Relaxed surfaces of W11Cu21Se4S40 (C2)

Miller indices refer to the conventional cell with roughly a = 17.1 Å, b = 10.6 Å, c = 19.6 Å, beta = 105.2°. A slab's termination, or an adsorbate's site, needn't be the most stable one. Unless it was free, the lattice is the bulk crystal's, which may come from another functional.

A (001) slab (21 Cu, 40 S, 4 Se and 11 W atoms), relaxed in r2SCAN with the first 53 atoms held:
76
Lattice="10.0908 0 0 4.4825 9.0405 0 0 0 37.0745" pbc="T T F"
Cu 1.492 0.94 12.542
S 4.382 4.244 12.491
Cu 8.742 5.422 12.552
S 11.816 8.864 12.582
S 3.671 0.762 13.289
W 13.879 8.623 13.393
S 10.862 5.225 13.483
S 10.104 1.532 14.221
Cu 4.41 2.735 14.24
Cu 11.687 7.253 14.241
S 7.431 6.126 14.317
S 3.772 7.085 15.013
W 9.501 5.892 15.117
S 6.507 2.518 15.191
S 10.214 7.848 15.925
Cu 0.032 0.015 15.967
S 3.066 3.41 16
Cu 7.319 4.535 15.982
S 9.495 4.367 16.749
W 5.13 3.177 16.819
S 6.615 8.837 16.906
S 5.828 5.132 17.64
S 8.787 0.7 17.725
Cu 2.946 1.819 17.674
Cu 10.242 6.347 17.683
S 5.118 1.649 18.447
W 0.762 0.464 18.537
S 12.339 6.129 18.627
S 1.469 2.42 19.349
Cu 5.854 3.625 19.391
S 8.903 7.039 19.434
Cu 13.152 8.15 19.4
S 5.234 7.98 20.168
S 7.959 3.414 20.325
W 10.965 6.797 20.256
Cu 1.489 0.919 21.107
S 4.521 4.317 21.15
Cu 8.775 5.439 21.093
S 11.673 8.749 21.075
S 10.943 5.271 21.884
W 6.591 4.087 21.957
S 3.584 0.708 22.061
Cu 4.4 2.733 22.834
S 7.3 6.046 22.757
Cu 11.68 7.245 22.834
S 10.229 1.609 22.853
S 6.583 2.571 23.591
W 2.2 1.378 23.681
S 3.685 7.031 23.786
Cu 0.012 0.022 24.532
S 2.9 3.332 24.492
Cu 7.35 4.558 24.523
S 10.341 7.941 24.584
Cu 7.167 4.442 7.635
Se 9.392 4.248 8.12
S 5.917 5.275 9.221
W 8.065 5.012 9.937
S 5.057 1.679 10.052
Se 8.834 7.031 10.759
S 1.626 2.496 10.884
Cu 5.901 3.642 10.864
W 3.673 2.29 11.642
S 8.074 3.475 11.564
S 5.16 7.994 11.803
S 6.643 8.9 25.276
W 12.4 7.722 25.379
S 9.415 4.353 25.507
S 8.631 0.684 26.188
Cu 10.203 6.382 26.268
Se 5.882 5.148 26.352
W 8.039 4.979 27.145
S 12.392 6.22 27.096
Cu 13.102 8.196 27.756
S 8.716 7.035 27.905
Se 8.185 3.419 28.955
Cu 8.977 5.504 29.441

A (001) slab (21 Cu, 40 S, 4 Se and 11 W atoms, net moment 0.8 μB), relaxed in r2SCAN with the first 45 atoms held:
76
Lattice="10.0908 0 0 4.4825 9.0405 0 0 0 35.3391" pbc="T T F"
S 3.671 0.762 12.421
W 13.879 8.623 12.526
S 10.862 5.225 12.616
S 10.104 1.532 13.353
Cu 4.41 2.735 13.372
S 7.431 6.126 13.45
Cu 11.687 7.253 13.373
S 3.772 7.085 14.145
W 9.501 5.892 14.25
S 6.507 2.518 14.323
Cu 0.032 0.015 15.1
S 3.066 3.41 15.132
Cu 7.319 4.535 15.114
S 10.214 7.848 15.057
S 9.495 4.367 15.882
W 5.13 3.177 15.951
S 6.615 8.837 16.038
Cu 2.946 1.819 16.807
S 5.828 5.132 16.773
Cu 10.242 6.347 16.816
S 8.787 0.7 16.857
S 5.118 1.649 17.579
W 0.762 0.464 17.67
S 12.339 6.129 17.76
S 1.469 2.42 18.482
Cu 5.854 3.625 18.524
Cu 13.152 8.15 18.533
S 8.903 7.039 18.567
S 5.234 7.98 19.301
W 10.965 6.797 19.388
S 7.959 3.414 19.457
Cu 1.489 0.919 20.239
Cu 8.775 5.439 20.225
S 11.673 8.749 20.207
S 4.521 4.317 20.282
S 10.943 5.271 21.016
W 6.591 4.087 21.09
S 3.584 0.708 21.194
S 7.3 6.046 21.889
S 10.229 1.609 21.986
Cu 4.4 2.733 21.966
Cu 11.68 7.245 21.967
S 6.583 2.571 22.723
W 2.2 1.378 22.813
S 3.685 7.031 22.918
Se 9.402 4.446 7.312
S 5.978 5.277 8.358
W 8.06 5.051 9.046
S 5.074 1.717 9.203
Se 8.791 7.106 9.919
S 1.633 2.515 10.003
Cu 5.881 3.706 9.99
Cu 13.17 8.208 10.13
S 8.09 3.495 10.681
W 3.673 2.306 10.781
S 5.154 7.979 10.845
S 4.367 4.266 11.646
Cu 1.48 0.966 11.67
Cu 8.765 5.465 11.665
S 11.777 8.856 11.708
S 2.931 3.36 23.634
Cu 10.1 0.029 23.666
Cu 7.332 4.56 23.676
S 10.318 7.949 23.681
W 12.371 7.731 24.508
S 6.666 8.895 24.493
S 9.427 4.336 24.622
Cu 2.928 1.813 25.198
S 8.583 0.708 25.281
Cu 10.156 6.405 25.376
Se 5.852 5.124 25.491
S 12.33 6.273 26.24
W 8.049 4.943 26.314
Cu 12.995 8.267 26.902
S 8.701 6.928 27.047
Se 8.145 3.387 27.979
